Relaxed point defects in InGa15N16 (I-43m)

Each is one defect in a periodic cell, named by the atoms that it adds and removes. Nearby atoms may have rearranged, and its site needn't be the most stable one. Unless it was free, the lattice is the bulk crystal's, which may come from another functional.

In in place of one N atom (Ga60In5N63, charge +1, atomic moments summing to 0.8 μB), loosely relaxed in r2SCAN:
128
Lattice="-9.0568 -9.0568 0 -9.0568 0 -9.0568 0 -9.0568 -9.0568" pbc="T T T"
Ga -11.333 -11.328 -18.082
N -14.782 -14.781 -16.997
N -12.474 -12.473 -16.968
N -10.245 -10.244 -16.874
In -16.549 -16.56 -16.676
N -12.382 -14.822 -14.823
N -14.815 -12.38 -14.821
N -14.682 -17.005 -14.655
N -10.205 -12.475 -14.719
N -7.939 -10.257 -14.651
N -12.465 -10.207 -14.721
N -17.012 -14.625 -14.602
N -10.258 -7.929 -14.643
In -13.596 -13.598 -13.596
Ga -11.3 -11.304 -13.59
Ga -13.575 -9.07 -13.602
Ga -9.055 -9.047 -13.587
Ga -6.798 -11.33 -13.53
Ga -4.492 -9.07 -13.522
Ga -11.327 -6.789 -13.535
Ga -6.839 -6.815 -13.548
N -10.213 -14.7 -12.49
N -7.947 -12.45 -12.48
N -14.686 -10.22 -12.497
N -10.174 -10.18 -12.465
N -12.442 -7.948 -12.487
N -12.449 -16.968 -12.439
N -14.807 -14.811 -12.365
N -16.966 -12.434 -12.427
N -12.368 -12.378 -12.389
N -5.638 -10.199 -12.43
N -7.949 -7.943 -12.432
N -10.209 -5.625 -12.424
Ga -9.085 -15.814 -11.381
Ga -6.808 -13.49 -11.364
Ga -15.8 -9.093 -11.393
Ga -11.329 -9.07 -11.351
Ga -13.479 -6.808 -11.377
Ga -11.332 -18.087 -11.311
Ga -11.307 -13.577 -11.309
Ga -18.09 -11.327 -11.314
Ga -13.569 -11.314 -11.314
Ga -9.069 -11.332 -11.346
Ga -4.504 -11.276 -11.256
Ga -6.776 -9.058 -11.325
Ga -9.067 -6.768 -11.328
Ga -4.541 -6.81 -11.292
Ga -11.286 -4.493 -11.255
Ga -6.811 -4.541 -11.296
N -10.265 -16.855 -10.252
N -7.975 -14.609 -10.3
N -16.838 -10.282 -10.272
N -7.844 -10.281 -10.274
N -14.583 -7.988 -10.324
N -10.282 -7.843 -10.275
N -12.473 -14.701 -10.208
N -14.688 -12.487 -10.214
N -5.648 -12.455 -10.176
N -10.183 -12.442 -10.193
N -12.432 -10.192 -10.197
N -5.668 -7.934 -10.165
N -7.936 -5.666 -10.167
N -12.46 -5.643 -10.178
N -3.373 -10.154 -10.14
N -10.159 -3.367 -10.14
Ga -13.579 -13.588 -9.061
Ga -9.082 -13.567 -9.053
Ga -4.52 -13.573 -9.057
Ga -15.789 -11.382 -9.068
Ga -11.342 -11.348 -9.062
Ga -13.557 -9.087 -9.067
Ga -11.332 -6.781 -9.054
Ga -11.365 -15.796 -9.049
Ga -6.785 -11.331 -9.048
In -9.058 -9.056 -9.05
Ga -4.531 -9.039 -9.036
Ga -6.768 -6.765 -9.039
Ga -9.044 -4.53 -9.041
N -14.581 -10.322 -7.964
N -10.308 -14.591 -7.945
N -12.461 -12.467 -7.934
N -7.958 -12.442 -7.937
N -5.671 -10.17 -7.931
N -12.443 -7.959 -7.943
N -3.389 -7.921 -7.923
N -10.171 -5.672 -7.933
N -5.64 -5.64 -7.91
N -7.921 -3.389 -7.928
N -10.282 -10.281 -7.836
N -7.837 -7.836 -7.831
Ga -6.871 -13.561 -6.798
Ga -11.354 -13.513 -6.779
Ga -13.506 -11.362 -6.783
Ga -9.076 -11.335 -6.758
Ga -4.547 -11.298 -6.813
Ga -11.336 -9.074 -6.762
Ga -6.771 -9.043 -6.761
Ga -2.294 -9.044 -6.756
Ga -13.56 -6.866 -6.813
Ga -9.043 -6.771 -6.763
Ga -4.519 -6.799 -6.798
Ga -11.3 -4.55 -6.815
Ga -6.8 -4.52 -6.8
Ga -9.055 -2.304 -6.761
Ga -0.311 -6.559 -6.618
Ga -6.563 -0.372 -6.644
N -7.94 -10.174 -5.661
N -10.174 -7.94 -5.663
N -3.311 -5.726 -5.719
N -5.732 -3.305 -5.721
N -10.207 -12.436 -5.608
N -12.451 -10.195 -5.614
N -5.641 -7.912 -5.636
N -7.911 -5.643 -5.638
Ga -11.285 -11.271 -4.471
Ga -6.816 -11.307 -4.542
Ga -9.052 -9.053 -4.523
Ga -11.306 -6.819 -4.543
Ga -6.805 -6.807 -4.515
Ga -9.069 -4.528 -4.541
In -4.51 -4.505 -4.493
Ga -0.024 -4.463 -4.447
N -7.929 -7.934 -3.384
N -10.158 -10.152 -3.349
N -5.736 -5.735 -3.283
N -3.299 -3.287 -3.265
Ga -6.566 -6.596 -0.553
In -9.047 -9.08 -0.052

In in place of one N atom (Ga60In5N63, charge -1, atomic moments summing to 0.8 μB), loosely relaxed in r2SCAN:
128
Lattice="-9.0568 -9.0568 0 -9.0568 0 -9.0568 0 -9.0568 -9.0568" pbc="T T T"
Ga -11.316 -11.316 -18.107
N -12.422 -12.422 -16.986
N -16.926 -16.926 -16.909
N -10.272 -10.271 -16.883
In -14.685 -14.686 -16.844
Ga -9.062 -11.345 -15.823
Ga -11.346 -9.061 -15.823
N -12.213 -14.837 -14.701
N -10.194 -12.467 -14.715
N -14.837 -12.217 -14.704
N -12.468 -10.194 -14.716
N -7.939 -10.177 -14.734
N -10.177 -7.939 -14.734
N -14.699 -17.093 -14.601
N -17.092 -14.7 -14.602
In -13.617 -13.619 -13.692
Ga -9.066 -13.58 -13.591
Ga -11.313 -11.312 -13.592
Ga -6.822 -11.294 -13.598
Ga -13.581 -9.065 -13.591
Ga -9.06 -9.059 -13.596
Ga -11.294 -6.822 -13.598
Ga -6.814 -6.814 -13.597
N -10.183 -14.689 -12.452
N -7.928 -12.459 -12.487
N -14.69 -10.183 -12.453
N -10.184 -10.183 -12.465
N -5.663 -10.203 -12.461
N -12.46 -7.927 -12.486
N -7.944 -7.944 -12.452
N -10.203 -5.663 -12.461
N -12.454 -16.992 -12.443
N -14.802 -14.802 -12.381
N -16.992 -12.454 -12.444
N -12.394 -12.393 -12.403
Ga -9.097 -15.828 -11.369
Ga -9.06 -11.343 -11.355
Ga -15.828 -9.097 -11.369
Ga -11.345 -9.059 -11.354
Ga -6.784 -9.065 -11.35
Ga -9.066 -6.783 -11.35
Ga -11.315 -13.572 -11.317
Ga -6.823 -13.579 -11.314
Ga -13.572 -11.315 -11.317
Ga -4.514 -11.25 -11.338
Ga -2.282 -9.054 -11.324
Ga -13.58 -6.822 -11.313
Ga -4.54 -6.81 -11.309
Ga -11.25 -4.515 -11.339
Ga -6.81 -4.54 -11.309
Ga -9.054 -2.282 -11.325
N -10.28 -16.894 -10.272
N -8.026 -14.698 -10.268
N -5.659 -12.373 -10.3
N -16.894 -10.281 -10.273
N -7.845 -10.277 -10.288
N -14.7 -8.024 -10.266
N -10.278 -7.845 -10.287
N -12.373 -5.66 -10.3
N -12.471 -14.705 -10.199
N -14.705 -12.471 -10.199
N -10.192 -12.445 -10.193
N -12.447 -10.191 -10.193
N -3.385 -10.17 -10.172
N -5.671 -7.937 -10.182
N -7.938 -5.671 -10.183
N -10.17 -3.385 -10.172
Ga -11.344 -15.819 -9.064
Ga -9.059 -13.569 -9.058
Ga -15.819 -11.345 -9.064
Ga -11.347 -11.346 -9.065
Ga -6.779 -11.349 -9.063
Ga -13.57 -9.057 -9.057
In -9.068 -9.068 -9.067
Ga -4.536 -9.053 -9.06
Ga -11.35 -6.778 -9.062
Ga -6.776 -6.776 -9.052
Ga -9.054 -4.535 -9.06
Ga -4.53 -4.53 -9.059
N -10.177 -14.715 -7.942
N -12.468 -12.468 -7.919
N -8.054 -12.327 -7.945
N -10.285 -10.285 -7.854
N -14.715 -10.177 -7.942
N -5.675 -10.169 -7.948
N -12.326 -8.054 -7.944
N -3.392 -7.936 -7.941
N -10.169 -5.675 -7.947
N -5.65 -5.65 -7.919
N -7.937 -3.392 -7.941
N -7.845 -7.845 -7.84
Ga -9.043 -15.812 -6.775
Ga -11.296 -13.587 -6.815
Ga -13.588 -11.296 -6.815
Ga -9.117 -11.29 -6.753
Ga -4.556 -11.298 -6.822
Ga -11.289 -9.117 -6.753
Ga -6.779 -9.057 -6.768
Ga -15.812 -9.043 -6.774
Ga -9.057 -6.779 -6.768
Ga -4.524 -6.817 -6.814
Ga -11.298 -4.555 -6.821
Ga -6.818 -4.523 -6.814
Ga -7.056 -13.341 -6.607
Ga -13.338 -7.055 -6.604
N -3.307 -5.747 -5.75
N -5.747 -3.308 -5.748
N -10.208 -12.455 -5.631
N -12.455 -10.209 -5.63
N -7.958 -10.159 -5.648
N -10.158 -7.958 -5.648
N -5.652 -7.922 -5.647
N -7.923 -5.651 -5.647
Ga -11.296 -11.296 -4.51
Ga -6.84 -11.232 -4.462
Ga -9.055 -9.056 -4.51
Ga -11.23 -6.841 -4.461
Ga -6.818 -6.817 -4.518
In -4.525 -4.526 -4.525
Ga -0.052 -4.515 -4.473
Ga -4.514 -0.053 -4.472
N -10.175 -10.175 -3.374
N -7.942 -7.942 -3.383
N -5.748 -5.747 -3.31
N -3.301 -3.301 -3.308
Ga -4.379 -4.38 -0.264
Ga -6.897 -6.894 -0.239
In -0.019 -0.021 -0.002
